Relaxed surfaces of Pt3Sc2Ti11B24Mo8 (Pmmm)

Miller indices refer to the conventional cell with roughly a = 3.0 Å, b = 3.2 Å, c = 51.8 Å. A slab's termination, or an adsorbate's site, needn't be the most stable one. Unless it was free, the lattice is the bulk crystal's, which may come from another functional.

A (001) slab (48 B, 16 Mo, 6 Pt, 4 Sc and 22 Ti atoms), relaxed in r2SCAN:
96
Lattice="4.4225 0 0 0.1853 4.4186 0 0 0 66.1629" pbc="T T F"
Pt 0 0 7.7
Sc 2.211 0 9.21
Sc 0.093 2.209 9.21
Pt 2.304 2.209 10.925
Pt 0 0 11.154
Ti 2.211 0 12.664
Ti 0.093 2.209 12.664
B 2.304 2.209 13.445
B 0 0 13.494
B 3.358 1.11 14.406
B 1.25 3.309 14.406
Mo 1.153 1.105 15.13
Mo 3.455 3.313 15.13
Ti 3.363 1.104 16.9
Ti 1.244 3.314 16.9
B 1.151 1.104 17.626
B 3.457 3.315 17.626
B 2.211 0 18.626
B 0.093 2.209 18.626
Mo 0 0 19.342
Mo 2.304 2.209 19.342
Ti 2.211 0 21.099
Ti 0.093 2.209 21.099
B 0 0 21.823
B 2.304 2.209 21.822
B 3.363 1.105 22.807
B 1.245 3.314 22.807
Mo 1.152 1.105 23.552
Mo 3.456 3.314 23.552
Mo 3.363 1.105 25.296
Mo 1.245 3.314 25.296
B 1.152 1.105 26.038
B 3.456 3.314 26.038
B 2.211 0 26.973
B 0.093 2.209 26.973
Ti 0 0 27.829
Ti 2.304 2.209 27.829
B 2.211 0 28.722
B 0.093 2.209 28.722
B 1.152 1.105 29.587
B 3.456 3.314 29.587
Ti 3.363 1.105 30.464
Ti 1.245 3.314 30.464
B 1.152 1.105 31.337
B 3.456 3.314 31.337
B 2.211 0 32.206
B 0.093 2.209 32.206
Ti 0 0 33.081
Ti 2.304 2.209 33.081
B 2.211 0 33.957
B 0.093 2.209 33.957
B 1.152 1.105 34.826
B 3.456 3.314 34.826
Ti 3.363 1.105 35.699
Ti 1.245 3.314 35.699
B 1.152 1.105 36.576
B 3.456 3.314 36.576
B 2.211 0 37.441
B 0.093 2.209 37.441
Ti 0 0 38.334
Ti 2.304 2.209 38.334
B 2.211 0 39.19
B 0.093 2.209 39.19
B 1.152 1.105 40.124
B 3.456 3.314 40.124
Mo 3.363 1.105 40.867
Mo 1.245 3.314 40.867
Mo 1.152 1.105 42.611
Mo 3.456 3.314 42.611
B 3.363 1.105 43.356
B 1.245 3.314 43.356
B 0 0 44.341
B 2.304 2.209 44.34
Ti 2.211 0 45.064
Ti 0.093 2.209 45.064
Mo 0 0 46.821
Mo 2.304 2.209 46.82
B 2.211 0 47.537
B 0.093 2.209 47.537
B 1.153 1.105 48.537
B 3.455 3.313 48.537
Ti 3.363 1.105 49.263
Ti 1.245 3.314 49.263
Mo 1.151 1.104 51.033
Mo 3.457 3.315 51.033
B 3.368 1.099 51.757
B 1.24 3.319 51.757
B 0 0 52.717
B 2.304 2.209 52.669
Ti 2.211 0 53.499
Ti 0.093 2.209 53.499
Pt 2.304 2.209 55.009
Pt 0 0 55.237
Sc 2.211 0 56.953
Sc 0.093 2.209 56.953
Pt 2.304 2.209 58.463

A (001) slab with Pt beyond the crystal's formula (24 B, 8 Mo, 4 Pt, 2 Sc and 11 Ti atoms), relaxed in r2SCAN:
49
Lattice="3.061 0 0 0 3.192 0 0 0 66.1629" pbc="T T F"
Pt 0 0 7.501
Sc 1.53 1.596 9.05
Pt 0 0 11.073
Ti 1.53 1.596 12.643
B 0 0 13.464
B 1.53 0 14.401
Mo 0 1.596 15.125
Ti 1.53 0 16.892
B 0 1.596 17.623
B 1.53 1.596 18.62
Mo 0 0 19.338
Ti 1.53 1.596 21.094
B 0 0 21.82
B 1.53 0 22.803
Mo 0 1.596 23.548
Mo 1.53 0 25.295
B 0 1.596 26.037
B 1.53 1.596 26.971
Ti 0 0 27.828
B 1.53 1.596 28.721
B 0 1.596 29.586
Ti 1.53 0 30.464
B 0 1.596 31.337
B 1.53 1.596 32.206
Ti 0 0 33.081
B 1.53 1.596 33.957
B 0 1.596 34.826
Ti 1.53 0 35.699
B 0 1.596 36.577
B 1.53 1.596 37.442
Ti 0 0 38.335
B 1.53 1.596 39.192
B 0 1.596 40.126
Mo 1.53 0 40.868
Mo 0 1.596 42.615
B 1.53 0 43.36
B 0 0 44.343
Ti 1.53 1.596 45.069
Mo 0 0 46.825
B 1.53 1.596 47.543
B 0 1.596 48.54
Ti 1.53 0 49.271
Mo 0 1.596 51.038
B 1.53 0 51.762
B 0 0 52.699
Ti 1.53 1.596 53.52
Pt 0 0 55.089
Sc 1.53 1.596 57.112
Pt 0 0 58.662

A (001) slab with Pt3Sc2 beyond the crystal's formula (24 B, 8 Mo, 6 Pt, 4 Sc and 11 Ti atoms), relaxed in r2SCAN:
53
Lattice="3.061 0 0 0 3.192 0 0 0 73.3818" pbc="T T F"
Pt 0 0 7.763
Sc 1.53 1.596 9.258
Pt 0 0 11.123
Sc 1.53 1.596 12.841
Pt 0 0 14.669
Ti 1.53 1.596 16.278
B 0 0 17.074
B 1.53 0 18.015
Mo 0 1.596 18.736
Ti 1.53 0 20.506
B 0 1.596 21.232
B 1.53 1.596 22.232
Mo 0 0 22.949
Ti 1.53 1.596 24.705
B 0 0 25.428
B 1.53 0 26.413
Mo 0 1.596 27.158
Mo 1.53 0 28.904
B 0 1.596 29.647
B 1.53 1.596 30.581
Ti 0 0 31.437
B 1.53 1.596 32.331
B 0 1.596 33.196
Ti 1.53 0 34.073
B 0 1.596 34.946
B 1.53 1.596 35.816
Ti 0 0 36.691
B 1.53 1.596 37.566
B 0 1.596 38.436
Ti 1.53 0 39.309
B 0 1.596 40.186
B 1.53 1.596 41.051
Ti 0 0 41.944
B 1.53 1.596 42.801
B 0 1.596 43.734
Mo 1.53 0 44.478
Mo 0 1.596 46.224
B 1.53 0 46.969
B 0 0 47.954
Ti 1.53 1.596 48.677
Mo 0 0 50.433
B 1.53 1.596 51.15
B 0 1.596 52.15
Ti 1.53 0 52.875
Mo 0 1.596 54.646
B 1.53 0 55.367
B 0 0 56.307
Ti 1.53 1.596 57.103
Pt 0 0 58.713
Sc 1.53 1.596 60.541
Pt 0 0 62.259
Sc 1.53 1.596 64.124
Pt 0 0 65.619
